Relaxed structures: Pm-3m CsAu(110) on F-43m GaSb(110)

1 cell of CsAu(110) on 1 of GaSb(110), with [001] along [1-10]; the film is strained by +2.6% and +2.6% in the plane and −1.6% along its normal. The learned potential PET-MAD placed the film on the substrate, for up to three pairs of terminations. DFT then relaxed up to 6 Å on each side of the interface, with the rest of the substrate held and the rest of the film rigid, and the same atoms of each slab alone.

The strained slab of Pm-3m CsAu(110) alone (8 Au and 8 Cs atoms), relaxed in r2SCAN+rVV10:
16
Lattice="4.3202 0 0 0 6.1097 0 0 0 33.6" pbc="T T F"
Cs 3.653 2.618 6.516
Au 1.488 5.671 6.68
Au 1.486 2.616 9.43
Cs 3.652 5.671 9.516
Cs 3.652 2.618 12.404
Au 1.492 5.672 12.404
Au 1.492 2.618 15.335
Cs 3.652 5.672 15.335
Cs 3.652 2.618 18.265
Au 1.492 5.672 18.265
Au 1.492 2.618 21.195
Cs 3.652 5.672 21.195
Cs 3.654 2.619 24.082
Au 1.485 5.674 24.171
Au 1.491 2.614 26.918
Cs 3.654 5.671 27.084
